Relaxed structures: Ibam SiS2(010) on P4/nmm NaMgAs(001)

5 cells of SiS2(010) on 8 of NaMgAs(001), with [201] along [110]; the film is strained by −0.1% and −1.0% in the plane and +1.1% along its normal. The learned potential PET-MAD placed the film on the substrate, for up to three pairs of terminations. DFT then relaxed up to 6 Å on each side of the interface, with the rest of the substrate held and the rest of the film rigid, and the same atoms of each slab alone.

The interface (48 As, 48 Mg, 48 Na, 80 S and 40 Si atoms), relaxed in r2SCAN+rVV10:
264
Lattice="8.7307 8.7307 0 -8.7307 8.7307 0 0 0 51.84" pbc="T T F"
Na -0.007 2.186 6.682
Na -4.372 6.552 6.682
Na -0.007 6.552 6.682
Na 4.359 6.552 6.682
Na -4.372 10.917 6.682
Na -0.007 10.917 6.682
Na 4.359 10.917 6.682
Na -0.007 15.283 6.682
As -2.193 4.369 7.602
As 2.172 4.369 7.602
As -6.559 8.734 7.602
As -2.193 8.734 7.602
As 2.172 8.734 7.602
As 6.537 8.734 7.602
As -2.193 13.099 7.602
As 2.172 13.099 7.602
Mg 2.173 2.184 9.162
Mg -0.012 4.365 9.16
Mg 4.353 4.365 9.16
Mg -2.192 6.549 9.162
Mg 2.173 6.549 9.162
Mg 6.538 6.549 9.162
Mg -4.378 8.73 9.16
Mg -0.012 8.73 9.16
Mg 4.353 8.73 9.16
Mg 8.718 8.73 9.16
Mg -2.193 10.915 9.162
Mg 2.173 10.915 9.162
Mg 6.538 10.915 9.162
Mg -0.012 13.095 9.16
Mg 4.353 13.095 9.16
Mg 2.173 15.28 9.162
As -0.008 2.185 10.69
As -4.373 6.55 10.69
As -0.008 6.55 10.69
As 4.358 6.55 10.69
As -4.373 10.916 10.69
As -0.008 10.916 10.69
As 4.358 10.916 10.69
As -0.008 15.281 10.69
Na -2.183 4.365 11.704
Na 2.183 4.365 11.704
Na -6.548 8.731 11.704
Na -2.183 8.731 11.704
Na 2.183 8.731 11.704
Na 6.548 8.731 11.704
Na -2.183 13.096 11.704
Na 2.183 13.096 11.704
Na 0 2.183 13.613
Na -4.365 6.548 13.613
Na 0 6.548 13.613
Na 4.365 6.548 13.613
Na -4.365 10.913 13.613
Na 0 10.913 13.613
Na 4.365 10.913 13.613
Na 0 15.279 13.613
As -2.183 4.365 14.658
As 2.183 4.365 14.658
As -6.548 8.731 14.658
As -2.183 8.731 14.658
As 2.183 8.731 14.658
As 6.548 8.731 14.658
As -2.183 13.096 14.658
As 2.183 13.096 14.658
Mg 0 0 16.201
Mg -2.183 2.183 16.201
Mg 2.183 2.183 16.201
Mg -4.365 4.365 16.201
Mg 0 4.365 16.201
Mg 4.365 4.365 16.201
Mg -6.548 6.548 16.201
Mg -2.183 6.548 16.201
Mg 2.183 6.548 16.201
Mg 6.548 6.548 16.201
Mg -4.365 8.731 16.201
Mg 0 8.731 16.201
Mg 4.365 8.731 16.201
Mg -2.183 10.913 16.201
Mg 2.183 10.913 16.201
Mg 0 13.096 16.201
As 0 2.183 17.743
As -4.365 6.548 17.743
As 0 6.548 17.743
As 4.365 6.548 17.743
As -4.365 10.913 17.743
As 0 10.913 17.743
As 4.365 10.913 17.743
As 0 15.279 17.743
Na -2.183 4.365 18.788
Na 2.183 4.365 18.788
Na -6.548 8.731 18.788
Na -2.183 8.731 18.788
Na 2.183 8.731 18.788
Na 6.548 8.731 18.788
Na -2.183 13.096 18.788
Na 2.183 13.096 18.788
Na 0 2.183 20.697
Na -4.365 6.548 20.697
Na 0 6.548 20.697
Na 4.365 6.548 20.697
Na -4.365 10.913 20.697
Na 0 10.913 20.697
Na 4.365 10.913 20.697
Na 0 15.279 20.697
As -2.19 4.361 21.735
As 2.184 4.363 21.721
As -6.542 8.727 21.735
As -2.182 8.729 21.734
As 2.179 8.73 21.734
As 6.55 8.729 21.728
As -2.172 13.097 21.734
As 2.183 13.094 21.737
Mg 0.002 4.362 23.257
Mg -6.549 6.549 23.283
Mg -2.19 6.547 23.269
Mg 2.179 6.542 23.263
Mg 6.549 6.553 23.265
Mg -8.726 8.733 23.271
Mg -4.362 8.726 23.278
Mg -0.001 8.731 23.278
Mg 4.364 8.724 23.27
Mg -6.542 10.914 23.263
Mg -2.173 10.91 23.268
Mg 2.186 10.907 23.282
Mg 6.55 10.904 23.265
Mg -4.364 13.095 23.256
Mg 0.01 13.098 23.277
Mg 4.358 13.089 23.276
As 0.013 2.195 24.829
As -4.375 6.535 24.846
As -0.015 6.542 24.826
As 4.355 6.532 24.827
As -4.347 10.915 24.825
As 0.011 10.921 24.846
As 4.38 10.891 24.838
As -0.011 15.296 24.84
Na -2.185 4.343 25.72
Na -2.177 13.114 25.719
Na 2.184 4.362 25.792
Na -2.18 8.728 25.815
Na 2.176 8.674 25.805
Na 6.55 8.726 25.805
Na -6.541 8.778 25.805
Na 2.186 13.089 25.826
S 1.549 6.584 28.255
S -5.863 10.823 28.26
S -3.779 7.939 28.442
S -0.531 9.469 28.448
S 3.182 11.59 28.454
S 1.237 14.544 28.457
S -0.485 0.905 28.6
S -2.176 4.152 28.575
S 4.905 7.759 28.599
S -2.136 13.244 28.577
Si 0.494 7.942 29.536
Si -4.808 9.46 29.536
Si 1.281 1.562 29.597
Si 3.137 7.105 29.593
Si -2.156 8.702 29.609
Si -1.295 2.547 29.684
Si 5.714 6.119 29.685
Si 4.828 12.237 29.651
Si 2.21 13.066 29.658
Si -0.409 13.892 29.652
S 0.458 3.195 30.708
S 3.959 5.472 30.704
S -1.133 7.175 30.691
S 2.137 8.605 30.733
S -6.449 8.791 30.733
S -3.182 10.226 30.693
S -4.852 5.042 30.782
S 5.733 10.705 30.828
S 0.543 12.359 30.783
S -1.315 15.422 30.83
S -0.479 0.636 33.277
S -2.086 4.54 33.28
S 1.267 5.875 33.277
S -3.972 7.621 33.277
S 4.898 8.032 33.28
S -0.34 9.778 33.28
S 3.013 11.113 33.277
S -5.579 11.524 33.28
S -2.226 12.86 33.277
S 1.406 15.016 33.28
Si 2.209 4.335 34.412
Si -0.409 5.209 34.413
Si -3.029 6.081 34.412
Si -5.648 6.955 34.413
Si 6.575 8.702 34.413
Si 3.955 9.573 34.412
Si 1.337 10.448 34.413
Si -1.283 11.32 34.412
Si -3.902 12.194 34.413
Si 0.463 16.558 34.412
S 3.887 5.003 35.546
S -1.351 6.749 35.546
S -6.59 8.495 35.546
S 5.633 10.242 35.546
S 0.395 11.988 35.546
S 0.532 3.673 35.551
S -4.707 5.419 35.551
S 2.278 8.911 35.551
S -2.96 10.657 35.551
S -1.214 15.896 35.551
S -0.34 1.047 38.08
S -2.225 4.129 38.077
S 1.406 6.286 38.08
S 4.759 7.621 38.077
S -3.832 8.032 38.08
S -0.479 9.367 38.077
S -5.718 11.113 38.077
S 3.152 11.524 38.08
S -2.086 13.27 38.08
S 1.267 14.606 38.077
Si 1.337 1.717 39.213
Si -1.283 2.589 39.212
Si 5.702 6.081 39.212
Si 3.083 6.955 39.213
Si 0.463 7.827 39.212
Si -2.155 8.702 39.213
Si -4.775 9.573 39.212
Si 4.829 12.194 39.213
Si 2.209 13.066 39.212
Si -0.409 13.94 39.213
S 0.395 3.257 40.346
S -4.844 5.003 40.346
S 2.141 8.495 40.346
S -3.098 10.242 40.346
S -1.351 15.48 40.346
S 4.024 5.419 40.351
S -1.214 7.165 40.351
S -6.453 8.911 40.351
S 5.77 10.657 40.351
S 0.532 12.403 40.351
S -0.479 0.63 42.947
S 1.267 5.868 42.947
S -3.971 7.614 42.947
S 3.014 11.107 42.947
S -2.225 12.853 42.947
S -2.082 4.549 42.954
S 4.903 8.042 42.954
S -0.336 9.788 42.954
S -5.574 11.534 42.954
S 1.41 15.026 42.954
Si 2.213 4.339 44.094
Si -0.406 5.211 44.093
Si -3.026 6.085 44.094
Si -5.645 6.957 44.093
Si 6.578 8.703 44.093
Si 3.959 9.577 44.094
Si 1.34 10.45 44.093
Si -1.28 11.324 44.094
Si -3.899 12.196 44.093
Si 0.466 16.562 44.094
S 0.54 3.692 45.251
S 3.884 4.985 45.25
S -4.698 5.438 45.251
S -1.355 6.732 45.25
S -6.593 8.478 45.25
S 2.287 8.93 45.251
S 5.63 10.224 45.25
S -2.952 10.677 45.251
S 0.392 11.97 45.25
S -1.206 15.915 45.251

The strained slab of Ibam SiS2(010) alone (80 S and 40 Si atoms), relaxed in r2SCAN+rVV10:
120
Lattice="8.7307 8.7307 0 -8.7307 8.7307 0 0 0 30.24" pbc="T T F"
S -0.329 1.062 6.682
S -2.224 4.102 6.682
S 1.42 6.3 6.683
S 4.761 7.593 6.682
S -3.821 8.045 6.681
S -0.477 9.338 6.682
S -5.716 11.085 6.682
S 3.164 11.539 6.681
S -2.074 13.284 6.681
S 1.268 14.578 6.68
Si 1.344 1.71 7.839
Si -1.276 2.582 7.839
Si 5.709 6.073 7.838
Si 3.091 6.948 7.84
Si 0.471 7.82 7.84
Si -2.149 8.692 7.838
Si -4.769 9.565 7.838
Si 4.835 12.186 7.837
Si 2.216 13.057 7.838
Si -0.403 13.932 7.837
S 0.399 3.239 8.985
S -4.841 4.986 8.983
S 4.035 5.413 8.979
S -1.203 7.16 8.982
S 2.145 8.478 8.986
S -6.444 8.906 8.98
S -3.094 10.222 8.982
S 5.78 10.652 8.979
S 0.54 12.398 8.979
S -1.348 15.462 8.982
S -0.475 0.63 11.586
S -2.081 4.533 11.589
S 1.272 5.868 11.586
S -3.967 7.614 11.586
S 4.903 8.025 11.589
S -0.335 9.771 11.589
S 3.018 11.107 11.586
S -5.574 11.518 11.589
S -2.221 12.853 11.586
S 1.411 15.01 11.589
Si 2.214 4.329 12.721
Si -0.404 5.203 12.722
Si -3.024 6.075 12.721
Si -5.643 6.949 12.722
Si 6.58 8.695 12.722
Si 3.96 9.567 12.721
Si 1.342 10.441 12.722
Si -1.278 11.313 12.721
Si -3.897 12.187 12.722
Si 0.468 16.552 12.721
S 0.537 3.666 13.86
S 3.892 4.997 13.855
S -4.702 5.412 13.86
S -1.347 6.743 13.855
S -6.585 8.489 13.855
S 2.283 8.905 13.86
S 5.638 10.235 13.855
S -2.955 10.651 13.86
S 0.4 11.981 13.855
S -1.209 15.889 13.86
S -0.335 1.041 16.389
S -2.221 4.122 16.386
S 1.411 6.279 16.389
S 4.764 7.614 16.386
S -3.828 8.025 16.389
S -0.474 9.361 16.386
S -5.713 11.107 16.386
S 3.157 11.518 16.389
S -2.081 13.264 16.389
S 1.272 14.599 16.386
Si 1.342 1.71 17.522
Si -1.278 2.582 17.521
Si 5.706 6.075 17.521
Si 3.088 6.949 17.522
Si 0.468 7.821 17.521
Si -2.15 8.695 17.522
Si -4.771 9.567 17.521
Si 4.834 12.187 17.522
Si 2.214 13.059 17.521
Si -0.404 13.934 17.522
S 0.4 3.251 18.655
S -4.839 4.997 18.655
S 4.029 5.412 18.66
S -1.209 7.159 18.66
S 2.146 8.489 18.655
S -6.448 8.905 18.66
S -3.093 10.235 18.655
S 5.775 10.651 18.66
S 0.537 12.397 18.66
S -1.347 15.474 18.655
S -0.474 0.623 21.256
S -2.077 4.543 21.263
S 1.272 5.862 21.256
S -3.966 7.608 21.256
S 4.907 8.035 21.263
S -0.331 9.781 21.263
S 3.018 11.1 21.256
S -5.569 11.527 21.263
S -2.22 12.846 21.256
S 1.415 15.02 21.263
Si 2.217 4.332 22.403
Si -0.402 5.205 22.402
Si -3.021 6.079 22.403
Si -5.64 6.951 22.402
Si 6.583 8.697 22.402
Si 3.964 9.571 22.403
Si 1.345 10.443 22.402
Si -1.275 11.317 22.403
Si -3.894 12.189 22.402
Si 0.471 16.555 22.403
S 0.545 3.686 23.56
S 3.889 4.979 23.559
S -4.693 5.432 23.56
S -1.35 6.725 23.559
S -6.588 8.471 23.559
S 2.291 8.924 23.56
S 5.635 10.217 23.559
S -2.947 10.67 23.56
S 0.396 11.963 23.559
S -1.201 15.909 23.56
